Relaxed crystal structures

AgCuCdSiTeSe3 (P1), relaxed in r2SCAN+rVV10:
{"group": "P1", "cell": {"a": 5.884, "b": 5.95, "c": 7.091, "alpha": 64.47, "beta": 66, "gamma": 90.67}, "sites": [["Ag", "1a", 0, 0, 0], ["Cu", "1a", 0.4609, 0.4661, 0.0067], ["Cd", "1a", 0.7099, 0.2228, 0.5258], ["Si", "1a", 0.1972, 0.7357, 0.5253], ["Te", "1a", 0.555, 0.6293, 0.2518], ["Se", "1a", 0.1172, 0.0935, 0.2811], ["Se", "1a", 0.8481, 0.3948, 0.7687], ["Se", "1a", 0.3241, 0.8052, 0.7674]]}

YCu2ScTe4 (I-4), relaxed in r2SCAN+rVV10:
{"group": "I-4", "cell": {"a": 6.294, "c": 12.653}, "sites": [["Cu", "2a", 0, 0, 0], ["Y", "2b", 0, 0, 0.5], ["Cu", "2c", 0, 0.5, 0.25], ["Sc", "2d", 0, 0.5, 0.75], ["Te", "8g", 0.2134, 0.2385, 0.1301]]}
